Relaxed point defects in SnO7B4 (Pmn21)

Each is one defect in a periodic cell, named by the atoms that it adds and removes. Nearby atoms may have rearranged, and its site needn't be the most stable one. Unless it was free, the lattice is the bulk crystal's, which may come from another functional.

One O vacancy (B40O69Sn10, charge +2), loosely relaxed in r2SCAN:
119
Lattice="0 -4.4513 8.4731 0 8.9027 4.2365 -10.8724 -4.4513 0" pbc="T T T"
O -6.921 -3.423 1.518
O -2.37 -1.656 1.487
O -8.484 -1.647 1.497
O -3.954 1.034 1.515
O -9.289 -3.836 1.883
O -1.585 0.617 1.888
B -8.12 -3.041 2.129
B -2.755 1.414 2.128
B -1.349 -0.775 2.233
B -9.059 -0.652 2.296
B -1.812 3.803 2.295
Sn -5.39 -1.487 2.429
O -9.389 -5.456 3.631
O -7.825 -2.809 3.616
O -3.041 -2.795 3.601
O -9.319 -0.962 3.589
O -1.483 -1.009 3.632
O -3.049 1.646 3.616
O -7.828 1.676 3.594
O -9.391 3.474 3.622
O -1.554 3.491 3.589
O -3.046 6.128 3.595
O -5.433 -3.26 3.888
O -5.437 1.195 3.891
O -5.436 5.653 3.886
O -6.985 -0.633 4.012
O -3.872 -0.63 4.004
O -7.005 3.836 4.018
O -3.886 3.825 4.018
B -2.701 -1.442 4.23
B -8.173 3.023 4.23
B -2.703 7.475 4.229
B -4.099 -3.684 4.346
B -8.139 -1.466 4.261
B -2.733 2.987 4.264
B -6.756 -3.699 4.357
B -6.758 0.763 4.355
B -4.115 0.755 4.356
B -6.763 5.229 4.35
B -4.116 5.224 4.353
Sn -10.871 -3.262 4.597
Sn -0.001 5.747 4.57
O -8.492 -6.098 5.726
O -3.926 -3.446 5.744
O -8.492 -1.659 5.716
O -2.381 -1.647 5.727
O -6.945 1.015 5.745
O -8.504 2.794 5.722
O -2.383 2.792 5.717
O -3.935 5.476 5.747
O -6.934 -3.447 5.752
O -3.939 1.002 5.751
O 0 -1.169 5.978
O -0.002 3.253 5.963
O -0.001 7.772 5.954
O -9.322 -3.823 6.138
O -1.539 -3.811 6.12
O -9.325 0.615 6.119
O -1.552 0.629 6.137
O -1.553 5.066 6.12
B -8.13 -3.014 6.345
B -2.73 -3.004 6.338
B -8.146 1.439 6.341
B -2.744 1.436 6.346
B -2.728 5.892 6.343
B -9.554 -0.782 6.438
B -1.322 3.668 6.44
B -9.541 -5.231 6.488
B -1.332 -0.779 6.488
B -9.525 3.676 6.468
Sn -5.421 -1.448 6.673
Sn -5.455 2.99 6.667
O -7.821 -7.242 7.841
O -7.816 -2.793 7.838
O -3.046 -2.792 7.841
O -9.4 -1.047 7.849
O -7.839 1.655 7.838
O -3.06 1.657 7.837
O -1.477 3.401 7.85
O -9.384 -5.466 7.87
O -1.491 -1.012 7.87
O -5.428 -3.254 8.105
O -5.452 1.197 8.105
O -7.011 -0.617 8.222
O -6.997 3.818 8.242
O -3.866 3.834 8.221
O -6.997 -5.064 8.266
O -3.869 -5.067 8.256
O -3.882 -0.616 8.258
B -8.172 -5.881 8.418
B -8.159 -1.435 8.438
B -2.704 -1.429 8.416
B -2.719 3.014 8.44
B -8.171 3.01 8.465
B -6.752 -3.665 8.58
B -4.106 -3.674 8.585
B -6.779 0.774 8.577
B -4.127 0.784 8.579
Sn -0.003 1.639 8.594
Sn -0.004 -3.556 8.676
Sn -10.871 1.467 8.785
O -6.898 -3.377 9.98
O -8.491 -1.625 9.951
O -2.39 -1.642 9.969
O -6.944 1.01 9.978
O -3.976 1.067 9.978
O -2.386 2.827 9.95
O -0.001 3.26 10.212
O -9.235 -3.838 10.318
O -1.637 0.618 10.32
O -9.331 0.64 10.358
B -8.099 -2.94 10.567
B -8.14 1.449 10.574
B -2.781 1.512 10.566
B -9.538 -0.759 10.671
B -1.337 3.691 10.671
Sn -5.462 -1.452 10.911
Sn -5.455 3.022 10.918
O -1.484 3.473 12.095

One O vacancy (B40O69Sn10, charge +1, atomic moments summing to 0.5 μB), loosely relaxed in r2SCAN:
119
Lattice="0 -4.4513 8.4731 0 8.9027 4.2365 -10.8724 -4.4513 0" pbc="T T T"
O -6.904 -3.461 1.514
O -2.375 -1.661 1.48
O -8.413 -1.646 1.49
O -3.969 0.993 1.512
O -9.278 -3.829 1.888
O -1.595 0.624 1.892
B -8.1 -3.059 2.125
B -2.775 1.393 2.124
B -1.336 -0.766 2.221
B -9.192 -0.707 2.259
B -1.679 3.743 2.259
Sn -5.393 -1.483 2.427
O -9.377 -5.453 3.629
O -7.802 -2.82 3.611
O -3.044 -2.803 3.599
O -9.332 -1.009 3.583
O -1.495 -1.008 3.63
O -3.071 1.633 3.612
O -7.818 1.651 3.589
O -9.383 3.426 3.625
O -1.54 3.441 3.584
O -3.057 6.103 3.589
O -5.428 -3.267 3.888
O -5.442 1.185 3.889
O -5.431 5.636 3.875
O -6.986 -0.642 4.01
O -3.886 -0.642 4.009
O -7.001 3.821 4
O -3.886 3.813 4.011
B -8.141 -1.472 4.24
B -2.702 -1.446 4.22
B -8.174 3.008 4.22
B -2.731 2.98 4.241
B -2.705 7.462 4.217
B -4.094 -3.688 4.344
B -6.769 0.756 4.348
B -6.755 5.209 4.344
B -4.106 5.212 4.343
B -6.752 -3.704 4.353
B -4.12 0.749 4.354
Sn -0.005 5.977 4.53
Sn -0.003 1.322 4.582
O -8.494 -6.103 5.724
O -6.933 -3.454 5.75
O -3.932 -3.441 5.743
O -8.493 -1.666 5.709
O -2.38 -1.652 5.725
O -6.946 1.009 5.743
O -8.501 2.789 5.717
O -2.383 2.785 5.708
O -3.933 5.465 5.741
O -3.941 0.994 5.751
O -0.001 -1.191 6.02
O -0.002 3.228 5.981
O -0.001 7.721 6.001
O -9.323 -3.828 6.128
O -1.553 -3.819 6.134
O -9.326 0.614 6.117
O -1.55 0.625 6.127
O -1.552 5.065 6.117
B -8.135 -3.018 6.339
B -2.73 -3.013 6.341
B -8.155 1.43 6.335
B -2.741 1.434 6.339
B -2.721 5.882 6.334
B -9.554 -0.773 6.436
B -1.322 3.678 6.435
B -9.533 -5.229 6.475
B -1.34 -0.776 6.475
B -9.539 3.685 6.457
Sn -5.44 -1.467 6.657
Sn -5.453 2.989 6.662
O -7.801 -7.246 7.841
O -7.815 -2.799 7.831
O -3.064 -2.793 7.841
O -9.393 -1.043 7.85
O -7.837 1.649 7.837
O -3.062 1.651 7.83
O -1.481 3.405 7.848
O -9.344 -5.456 7.873
O -1.53 -1 7.873
O -5.43 -3.246 8.102
O -5.454 1.208 8.106
O -6.965 -5.068 8.234
O -3.876 -5.078 8.234
O -7.006 -0.622 8.226
O -3.914 -0.618 8.229
O -6.985 3.808 8.245
O -3.867 3.825 8.229
B -8.12 -5.887 8.422
B -8.162 -1.44 8.446
B -2.754 -1.434 8.421
B -2.712 3.008 8.446
B -8.171 3.007 8.456
B -6.75 -3.671 8.57
B -4.113 -3.69 8.577
B -6.781 0.771 8.574
B -4.13 0.78 8.567
Sn -0.004 1.642 8.664
Sn -0.001 5.917 8.811
Sn -0.004 -2.745 8.985
O -8.494 -1.645 9.946
O -2.379 2.804 9.946
O -6.912 -3.411 9.97
O -2.464 -1.644 9.963
O -6.939 1.012 9.976
O -3.963 1.036 9.968
O -0.001 3.269 10.227
O -9.266 -3.849 10.322
O -1.607 0.602 10.323
O -9.319 0.633 10.373
B -8.113 -2.975 10.561
B -8.14 1.439 10.577
B -2.762 1.476 10.56
B -9.545 -0.753 10.71
B -1.329 3.697 10.71
Sn -5.458 -1.463 10.916
Sn -5.427 2.98 10.903
O -1.492 3.426 12.098

One B vacancy (B39O70Sn10, charge -3), loosely relaxed in r2SCAN:
119
Lattice="0 -4.4513 8.4731 0 8.9027 4.2365 -10.8724 -4.4513 0" pbc="T T T"
O -6.926 -3.478 1.479
O -8.492 -1.664 1.512
O -2.391 -1.646 1.472
O -3.936 1.029 1.504
O -0.027 3.262 1.665
O -9.327 -3.859 1.811
O -1.553 0.621 1.876
B -8.123 -3.082 2.132
B -2.714 1.442 2.087
B -1.303 -0.783 2.218
B -9.582 -0.731 2.216
B -1.342 3.681 2.166
Sn -5.586 -1.362 2.506
O -7.892 -2.993 3.539
O -9.338 -5.464 3.618
O -3.106 -2.771 3.587
O -1.506 -1.04 3.619
O -9.568 -0.809 3.6
O -7.821 1.606 3.611
O -2.997 1.667 3.592
O -9.362 3.428 3.635
O -1.47 3.478 3.594
O -3.045 6.107 3.588
O -5.482 -3.234 3.879
O -5.37 1.36 3.896
O -5.429 5.614 3.853
O -3.878 -0.568 3.986
O -6.979 3.788 3.987
O -3.847 3.822 3.976
O -6.673 -0.605 4.121
B -2.73 -1.417 4.206
B -8.17 2.977 4.218
B -2.655 3.013 4.212
B -2.685 7.466 4.224
B -6.857 -3.671 4.303
B -4.144 -3.66 4.323
B -4.06 0.836 4.328
B -6.763 5.189 4.333
B -4.091 5.212 4.333
Sn -10.276 -2.693 4.381
B -6.663 0.76 4.352
Sn -10.724 0.961 4.476
O -8.506 -6.143 5.724
O -6.966 -3.365 5.744
O -3.98 -3.413 5.725
O -2.41 -1.641 5.699
O -3.922 1.055 5.733
O -8.479 2.777 5.715
O -2.362 2.819 5.71
O -3.934 5.444 5.719
O -6.878 1.053 5.762
O -8.612 -1.713 5.909
O -0.013 -1.221 6.003
O -0.004 3.37 6.019
O -0.001 7.701 6.03
O -1.592 -3.813 6.086
O -1.565 0.624 6.143
O -9.294 -3.893 6.193
O -9.257 0.598 6.175
O -1.585 5.09 6.154
B -2.77 -2.989 6.326
Sn -5.721 -1.454 6.278
B -8.112 1.443 6.341
B -2.693 1.436 6.325
B -2.754 5.912 6.317
B -8.198 -2.993 6.412
B -9.57 3.664 6.442
B -9.554 -5.261 6.481
B -1.346 -0.739 6.454
B -1.355 3.707 6.479
B -9.508 -0.805 6.569
Sn -5.428 2.962 6.692
O -7.81 -7.279 7.839
O -3.079 -2.803 7.821
O -1.508 -1.044 7.844
O -7.806 1.648 7.842
O -3.07 1.677 7.837
O -9.405 -5.55 7.877
O -7.837 -2.818 7.915
O -1.511 3.436 7.874
O -9.42 -0.995 7.991
O -5.461 -3.317 8.117
O -5.442 1.192 8.125
O -3.888 -5.086 8.242
O -7.025 -0.627 8.217
O -3.867 -0.608 8.232
O -3.895 3.845 8.236
O -7.035 -5.095 8.252
O -6.942 3.77 8.336
B -2.737 -1.429 8.418
B -8.195 -5.931 8.496
B -8.172 -1.44 8.517
B -8.143 2.993 8.465
B -2.728 3.017 8.459
B -6.768 -3.697 8.606
B -4.135 -3.681 8.573
B -6.768 0.746 8.579
B -4.105 0.748 8.573
Sn -0.014 -3.044 8.77
Sn -0.007 1.514 8.763
Sn -0.03 6.023 8.761
O -2.393 -1.65 9.948
O -6.912 -3.461 10.017
O -8.45 -1.642 10.003
O -6.946 0.981 9.98
O -3.945 1.022 9.978
O -2.399 2.809 9.954
O -9.306 -3.803 10.273
O -1.567 0.634 10.322
O -0.009 3.254 10.251
O -9.328 0.616 10.376
B -8.127 -3.022 10.593
B -8.149 1.414 10.577
B -2.74 1.449 10.566
B -9.546 -0.77 10.727
B -1.344 3.706 10.705
Sn -5.408 -1.41 10.89
Sn -5.447 3.046 10.973
O -1.521 3.487 12.088

One B vacancy (B39O70Sn10, charge -2, atomic moments summing to 0.8 μB), loosely relaxed in r2SCAN:
119
Lattice="0 -4.4513 8.4731 0 8.9027 4.2365 -10.8724 -4.4513 0" pbc="T T T"
O -6.959 -3.491 1.487
O -8.503 -1.67 1.492
O -2.403 -1.653 1.467
O -3.931 1.019 1.499
O -0.026 3.269 1.647
O -9.372 -3.849 1.831
O -1.54 0.612 1.868
B -8.15 -3.081 2.122
B -2.712 1.433 2.086
B -1.325 -0.789 2.214
B -9.583 -0.741 2.183
B -1.336 3.67 2.182
Sn -5.577 -1.34 2.538
O -9.35 -5.449 3.617
O -7.937 -3 3.558
O -3.1 -2.784 3.581
O -1.505 -1.038 3.609
O -9.553 -0.833 3.57
O -7.822 1.609 3.612
O -2.997 1.649 3.589
O -9.377 3.414 3.637
O -1.441 3.424 3.593
O -3.058 6.109 3.588
O -5.493 -3.244 3.875
O -5.373 1.353 3.907
O -5.433 5.602 3.869
O -3.879 -0.582 3.987
O -6.995 3.795 3.981
O -3.824 3.816 3.958
O -6.694 -0.613 4.104
B -2.725 -1.424 4.199
B -8.167 2.974 4.213
B -2.639 2.993 4.201
B -2.708 7.467 4.215
B -6.85 -3.677 4.317
B -4.153 -3.669 4.319
B -4.063 0.826 4.328
B -6.773 5.187 4.34
B -4.088 5.194 4.337
B -6.67 0.74 4.358
Sn -10.049 -2.559 4.483
Sn -10.816 1.281 4.57
O -8.518 -6.136 5.718
O -3.982 -3.406 5.721
O -2.401 -1.646 5.693
O -3.912 1.042 5.734
O -8.487 2.785 5.717
O -2.36 2.815 5.708
O -3.92 5.411 5.723
O -6.964 -3.368 5.754
O -6.9 1.041 5.764
O -8.612 -1.695 5.909
O -0.014 -1.229 5.998
O -10.865 -1.149 6.03
O -0.007 7.657 6.014
O -9.31 -3.864 6.132
O -1.593 -3.824 6.091
O -1.541 0.632 6.117
O -1.555 5.089 6.136
O -9.298 0.623 6.177
B -2.766 -2.991 6.32
B -8.122 1.441 6.345
B -2.684 1.432 6.317
B -2.756 5.899 6.321
B -8.165 -2.982 6.434
Sn -5.61 -1.479 6.368
B -1.342 -0.735 6.44
B -9.567 3.663 6.444
B -9.563 -5.262 6.453
B -1.351 3.685 6.46
B -9.524 -0.769 6.584
Sn -5.43 2.949 6.679
O -7.817 -7.267 7.834
O -3.073 -2.798 7.815
O -1.509 -1.03 7.836
O -7.817 1.648 7.843
O -3.062 1.67 7.832
O -9.389 -5.498 7.852
O -7.849 -2.817 7.906
O -1.519 3.449 7.862
O -9.411 -0.97 7.994
O -5.459 -3.291 8.116
O -5.443 1.19 8.123
O -7.019 -5.092 8.25
O -3.888 -5.076 8.225
O -7.017 -0.633 8.227
O -3.873 -0.614 8.231
O -3.905 3.835 8.242
O -6.954 3.774 8.339
B -2.732 -1.429 8.419
B -2.729 3.016 8.45
B -8.188 -5.917 8.478
B -8.176 -1.428 8.524
B -8.153 2.995 8.461
B -6.764 -3.7 8.606
B -4.129 -3.678 8.568
B -6.77 0.748 8.579
B -4.105 0.752 8.568
Sn -0.029 -3 8.753
Sn -0.029 1.474 8.789
Sn -0.035 5.969 8.777
O -2.385 -1.66 9.941
O -6.915 -3.46 10.011
O -8.458 -1.645 10.004
O -6.95 0.991 9.978
O -3.945 1.017 9.973
O -2.398 2.802 9.951
O -0.011 3.251 10.249
O -9.307 -3.806 10.286
O -1.569 0.626 10.346
O -9.331 0.612 10.384
B -8.125 -3.024 10.601
B -8.154 1.419 10.578
B -2.744 1.444 10.568
B -9.549 -0.777 10.723
B -1.351 3.691 10.698
Sn -5.401 -1.43 10.91
Sn -5.448 3 10.95
O -1.517 3.464 12.089

One Sn vacancy (B40O70Sn9, charge -2), loosely relaxed in r2SCAN:
119
Lattice="0 -4.4513 8.4731 0 8.9027 4.2365 -10.8724 -4.4513 0" pbc="T T T"
O -6.929 -3.415 1.497
O -8.496 -1.653 1.484
O -2.396 -1.662 1.474
O -3.945 1.047 1.492
O -10.871 -1.02 1.727
O -9.297 -3.843 1.898
O -1.578 0.607 1.902
B -8.185 -3.037 2.069
B -2.687 1.417 2.07
B -9.545 -0.782 2.228
B -1.325 -0.733 2.222
B -1.323 3.672 2.228
Sn -5.461 -1.517 2.421
O -9.378 -5.484 3.622
O -7.803 -2.804 3.608
O -3.059 -2.811 3.595
O -9.387 -1.058 3.623
O -1.492 -1.038 3.625
O -7.787 1.664 3.593
O -3.068 1.652 3.605
O -9.376 3.41 3.63
O -1.485 3.396 3.623
O -3.083 6.118 3.595
O -5.435 -3.266 3.88
O -5.43 1.187 3.876
O -5.441 5.655 3.875
O -7.003 -0.625 3.986
O -3.874 -0.634 4.001
O -6.997 3.84 3.998
O -3.868 3.832 3.991
B -8.167 -1.458 4.217
B -2.696 -1.446 4.211
B -8.161 3.021 4.222
B -2.704 2.996 4.217
B -2.707 7.469 4.225
B -6.777 -3.686 4.342
B -4.097 -3.694 4.345
B -6.766 0.765 4.334
B -4.094 0.76 4.337
B -6.779 5.228 4.335
B -4.108 5.221 4.332
Sn 0 1.5 4.468
Sn -10.871 1.62 4.499
O -8.493 -6.107 5.715
O -6.931 -3.447 5.745
O -3.928 -3.443 5.742
O -8.479 -1.654 5.715
O -2.38 -1.658 5.718
O -6.928 1.003 5.736
O -3.942 1.007 5.744
O -8.476 2.79 5.71
O -2.393 2.797 5.715
O -3.95 5.462 5.737
O 0.001 -1.192 5.993
O 0 3.253 5.999
O 0 7.687 6.013
O -9.314 -3.823 6.087
O -1.549 -3.823 6.14
O -9.311 0.628 6.103
O -1.559 0.626 6.088
O -1.565 5.078 6.103
B -8.147 -3.013 6.327
B -2.717 -3.012 6.346
B -8.147 1.434 6.32
B -2.725 1.437 6.327
B -2.727 5.886 6.324
B -9.543 -5.216 6.45
B -9.548 -0.758 6.462
B -1.329 -0.767 6.45
B -9.548 3.72 6.455
B -1.325 3.692 6.463
Sn -5.418 -1.443 6.701
Sn -5.435 2.984 6.687
O -7.821 -7.235 7.829
O -7.827 -2.807 7.832
O -3.049 -2.787 7.83
O -7.815 1.641 7.831
O -3.047 1.642 7.832
O -9.366 -5.408 7.851
O -9.358 -0.987 7.852
O -1.504 -0.958 7.851
O -1.513 3.463 7.852
O -5.434 -3.252 8.095
O -5.439 1.187 8.103
O -3.877 -5.062 8.239
O -6.98 -0.639 8.248
O -6.994 3.816 8.239
O -3.892 3.81 8.245
O -6.99 -5.082 8.267
O -3.883 -0.636 8.263
B -8.18 3.002 8.448
B -8.211 -5.902 8.473
B -2.659 -1.452 8.472
B -8.189 -1.443 8.458
B -2.684 3.008 8.458
B -6.767 -3.682 8.572
B -4.093 -3.667 8.57
B -6.775 0.761 8.579
B -4.104 0.765 8.578
Sn -10.87 -3.475 8.813
Sn 0 5.86 8.834
O -6.896 -3.399 9.97
O -2.373 -1.651 9.957
O -8.482 -1.643 9.955
O -6.938 1.018 9.976
O -3.969 1.044 9.971
O -2.391 2.81 9.955
O 0.001 3.273 10.249
O -9.248 -3.829 10.375
O -9.318 0.628 10.377
O -1.617 0.626 10.378
B -8.112 -2.983 10.568
B -8.152 1.441 10.583
B -2.758 1.468 10.566
B -9.571 -0.768 10.708
B -1.299 3.684 10.707
Sn -5.4 -1.514 10.885
Sn -5.461 2.995 10.931
O -1.497 3.414 12.102

One interstitial O atom (B40O71Sn10, charge -2), loosely relaxed in r2SCAN:
121
Lattice="0 -4.4513 8.4731 0 8.9027 4.2365 -10.8724 -4.4513 0" pbc="T T T"
O -8.616 -1.649 1.419
O -7.015 -3.405 1.507
O -2.354 -1.683 1.493
O -3.966 1.126 1.544
O -1.595 0.628 1.842
O -0.021 3.311 1.753
O -9.384 -3.837 1.97
B -2.733 1.473 2.119
B -8.215 -2.963 2.151
B -1.359 -0.76 2.204
B -9.566 -0.703 2.199
B -1.338 3.721 2.23
Sn -5.628 -1.695 2.528
O -7.856 -2.532 3.458
O -9.587 -5.673 3.593
O -3.026 -2.732 3.602
O -1.494 -0.965 3.617
O -9.408 -0.836 3.619
O -7.846 1.679 3.597
O -3.004 1.652 3.617
O -9.417 3.45 3.609
O -1.468 3.456 3.634
O -3.087 6.122 3.608
O -7.512 -4.78 3.781
O -5.377 -3.387 3.899
O -5.417 1.267 3.901
O -3.884 -0.595 4.022
O -6.978 -0.535 4.024
O -7.062 3.818 4.023
O -3.829 3.797 4.02
O -5.446 5.477 3.975
B -8.177 -1.349 4.138
B -2.713 -1.388 4.211
B -8.218 3.017 4.223
B -2.664 3.003 4.235
B -2.678 7.472 4.249
B -3.995 -3.69 4.326
B -6.748 0.83 4.355
B -4.097 0.784 4.359
B -6.791 5.183 4.381
B -4.114 5.161 4.398
Sn -10.835 -2.974 4.529
Sn -10.868 1.44 4.538
B -6.457 -4.265 4.627
O -8.501 -6.087 5.682
O -3.879 -3.469 5.738
O -8.46 -1.652 5.69
O -2.365 -1.642 5.722
O -6.928 1.076 5.742
O -8.56 2.798 5.706
O -2.331 2.794 5.724
O -6.894 -3.527 5.795
O -3.913 1.026 5.753
O -3.895 5.437 5.773
O -10.826 -1.199 5.944
O -0.051 7.727 5.931
O -0.003 -1.19 5.96
O -9.311 -3.818 6.074
O -9.292 0.619 6.139
O -1.53 0.633 6.123
O -1.525 -3.819 6.182
O -1.517 5.055 6.185
B -8.106 -3.036 6.274
B -2.716 1.443 6.343
B -8.129 1.464 6.343
B -9.544 -5.218 6.418
B -2.703 -3.013 6.354
B -9.496 -0.785 6.435
B -2.701 5.886 6.361
B -1.322 -0.766 6.451
B -1.27 3.649 6.459
B -9.621 3.65 6.452
Sn -5.437 -1.481 6.702
Sn -5.434 3.044 6.923
O -7.817 -7.224 7.811
O -9.41 -5.454 7.808
O -7.812 -2.786 7.828
O -3.038 -2.775 7.847
O -9.386 -1.046 7.843
O -3.035 1.647 7.842
O -7.781 1.69 7.825
O -1.468 -1.015 7.857
O -1.339 3.304 7.853
O -5.425 -3.276 8.131
O -5.418 1.07 8.076
O -3.585 3.926 8.081
O -7.017 -0.624 8.211
O -3.844 -0.637 8.248
O -7.073 -5.033 8.32
B -8.214 -5.862 8.445
O -3.766 -5.007 8.36
B -8.169 -1.447 8.439
B -8.296 3.049 8.41
B -2.6 3.003 8.441
B -2.675 -1.438 8.456
B -6.778 -3.668 8.602
B -4.085 -3.658 8.634
B -4.095 0.746 8.582
B -6.759 0.763 8.575
Sn -10.851 -2.961 8.725
Sn -0.022 5.936 8.742
Sn -10.844 -7.42 8.822
O -5.735 3.432 9.069
O -8.491 -1.615 9.948
O -6.915 -3.361 9.996
O -2.361 -1.623 9.967
O -6.938 1.002 9.968
O -3.942 1.031 9.974
O -2.376 2.821 9.952
O -10.866 -1.189 10.207
O -9.299 -3.78 10.297
O -9.325 0.651 10.342
O -1.566 0.66 10.378
B -8.136 -2.969 10.571
B -8.132 1.456 10.559
B -2.745 1.461 10.588
B -9.549 -0.743 10.678
B -1.314 3.68 10.707
Sn -5.436 -1.438 10.95
Sn -5.388 2.943 11.042
O -1.455 3.38 12.095

One interstitial O atom (B40O71Sn10, charge -1, atomic moments summing to 0.9 μB), loosely relaxed in r2SCAN:
121
Lattice="0 -4.4513 8.4731 0 8.9027 4.2365 -10.8724 -4.4513 0" pbc="T T T"
O -8.577 -1.627 1.416
O -7.008 -3.42 1.506
O -2.379 -1.664 1.48
O -3.955 1.073 1.519
O -0.022 3.301 1.747
O -1.58 0.632 1.846
O -9.379 -3.826 1.936
B -8.211 -2.962 2.145
B -2.732 1.462 2.106
B -1.35 -0.76 2.202
B -9.571 -0.7 2.194
B -1.344 3.713 2.22
Sn -5.629 -1.684 2.569
O -7.887 -2.577 3.474
O -9.534 -5.606 3.598
O -3.032 -2.742 3.597
O -1.498 -0.971 3.611
O -9.413 -0.844 3.612
O -7.834 1.674 3.588
O -3.023 1.652 3.603
O -9.394 3.459 3.61
O -1.488 3.461 3.624
O -3.082 6.116 3.606
O -7.356 -4.869 3.804
O -5.373 -3.424 3.931
O -5.424 1.245 3.891
O -6.99 -0.557 4.029
O -3.886 -0.605 4.027
O -7.03 3.818 4.022
O -3.856 3.801 4.011
O -5.446 5.545 3.951
B -8.196 -1.373 4.14
B -2.71 -1.396 4.212
B -8.202 3.017 4.219
B -2.679 3.004 4.227
B -2.682 7.46 4.238
B -3.988 -3.705 4.338
B -6.758 0.816 4.35
B -4.099 0.779 4.354
B -6.815 5.184 4.378
B -4.089 5.162 4.39
Sn -10.842 -2.98 4.529
Sn -10.851 1.406 4.552
B -6.408 -4.258 4.723
O -8.497 -6.09 5.683
O -3.863 -3.467 5.741
O -8.478 -1.642 5.692
O -2.363 -1.639 5.719
O -3.925 1.036 5.748
O -6.927 1.073 5.74
O -8.54 2.804 5.707
O -2.347 2.8 5.718
O -6.905 -3.462 5.798
O -3.902 5.428 5.765
O -10.838 -1.188 5.944
O -0.042 7.718 5.943
O 0 -1.187 5.972
O -9.309 -3.816 6.064
O -9.3 0.627 6.126
O -1.537 0.636 6.115
O -1.512 -3.809 6.169
O -1.526 5.068 6.171
B -8.125 -3.013 6.276
B -2.693 -3.006 6.346
B -2.72 1.445 6.339
B -8.133 1.463 6.34
B -9.54 -5.21 6.419
B -9.508 -0.779 6.436
B -9.607 3.665 6.447
B -2.711 5.891 6.356
B -1.324 -0.76 6.453
B -1.282 3.66 6.453
Sn -5.438 -1.433 6.684
Sn -5.445 3.055 6.877
O -7.816 -7.233 7.814
O -9.379 -5.435 7.81
O -7.822 -2.793 7.834
O -3.047 -2.781 7.846
O -9.383 -1.033 7.844
O -3.035 1.643 7.843
O -7.806 1.667 7.83
O -1.358 3.325 7.848
O -1.485 -1.007 7.856
O -5.431 -3.252 8.115
O -5.429 1.115 8.078
O -3.621 3.9 8.092
O -7.004 -5.063 8.24
O -7.006 -0.626 8.219
O -3.841 -5.041 8.278
O -3.864 -0.624 8.27
B -8.204 -5.876 8.439
B -8.17 -1.443 8.443
B -8.26 3.035 8.416
B -2.609 2.999 8.438
B -2.688 -1.429 8.459
B -6.773 -3.658 8.575
B -4.098 -3.646 8.599
B -6.761 0.769 8.576
B -4.107 0.771 8.584
Sn -10.853 -2.952 8.722
Sn -0.012 5.949 8.749
Sn -10.861 -7.433 8.813
O -5.682 3.472 9.346
O -8.479 -1.62 9.947
O -6.93 -3.407 9.976
O -2.374 -1.634 9.962
O -6.926 1.014 9.975
O -3.969 1.077 9.983
O -2.369 2.823 9.951
O -10.863 -1.193 10.221
O -9.317 -3.774 10.301
O -9.315 0.645 10.334
O -1.585 0.647 10.352
B -8.137 1.451 10.547
B -8.145 -2.979 10.56
B -2.739 1.466 10.57
B -9.543 -0.747 10.682
B -1.311 3.69 10.705
Sn -5.442 -1.505 10.914
Sn -5.396 2.884 11.185
O -1.484 3.416 12.097
